Relaxed structures from a DFT study of gaseous TiF; name: titanium monofluoride

They can include metastable forms and fragments. An ion may have rearranged or come apart. Learned potentials proposed many of the starting structures.

The neutral form of TiF (1 F and 1 Ti atoms, quartet), relaxed in ωB97X-D3(BJ):
2
pbc="F F F"
Ti 0.751 -0.241 -0.449
F -0.751 0.241 0.449

The cation of TiF (1 F and 1 Ti atoms, charge +1, triplet), relaxed in ωB97X-D3(BJ):
2
pbc="F F F"
Ti 0.73 -0.248 -0.412
F -0.73 0.248 0.412

The anion of TiF (1 F and 1 Ti atoms, charge -1, triplet), relaxed in ωB97X-D3(BJ):
2
pbc="F F F"
Ti 0.779 -0.221 -0.469
F -0.779 0.221 0.469
